Relaxed point defects in KAlCo7As24 (R3)

Each is one defect in a periodic cell, named by the atoms that it adds and removes. Nearby atoms may have rearranged, and its site needn't be the most stable one. Unless it was free, the lattice is the bulk crystal's, which may come from another functional.

One interstitial H atom (AlAs24Co7HK, net moment 2 μB), relaxed in r2SCAN with the lattice free:
34
Lattice="5.9043 3.4398 4.8071 -5.8953 3.4069 4.8195 -0.0151 0.01 14.4327" pbc="T T T"
Al 0.011 0.038 3.615
As -0.881 2.064 4.814
Co -2.849 1.69 6.039
Co 2.962 1.767 6.005
As 0.887 2.932 6.275
As 3.755 3.635 7.121
As -2.015 2.283 8.211
Co 0.015 3.467 8.416
As 2.07 4.635 8.676
As 1.083 1.702 9.535
As -3.764 3.304 9.751
As -0.861 3.979 10.56
Co -0.005 0.043 10.815
As 2.929 2.706 11.077
H 4.221 4.308 11.259
As -0.907 1.88 12.029
As 0.978 4.897 11.971
As -3.005 4.098 12.94
Co -2.949 1.749 13.225
Co 2.948 1.763 13.221
As 0.903 2.916 13.502
As 3.871 3.621 14.399
K 0.018 0.036 14.453
As -1.227 5.083 14.5
As -2.057 2.263 15.353
Co 0.004 3.471 15.623
As 2.036 4.704 15.914
As 1.239 1.855 16.759
As -3.852 3.313 16.846
As -0.877 4.109 17.723
As 2.968 2.831 18.302
As 0.902 5.083 19.2
As -2.917 4.152 20.174
As -1.118 5.188 21.655
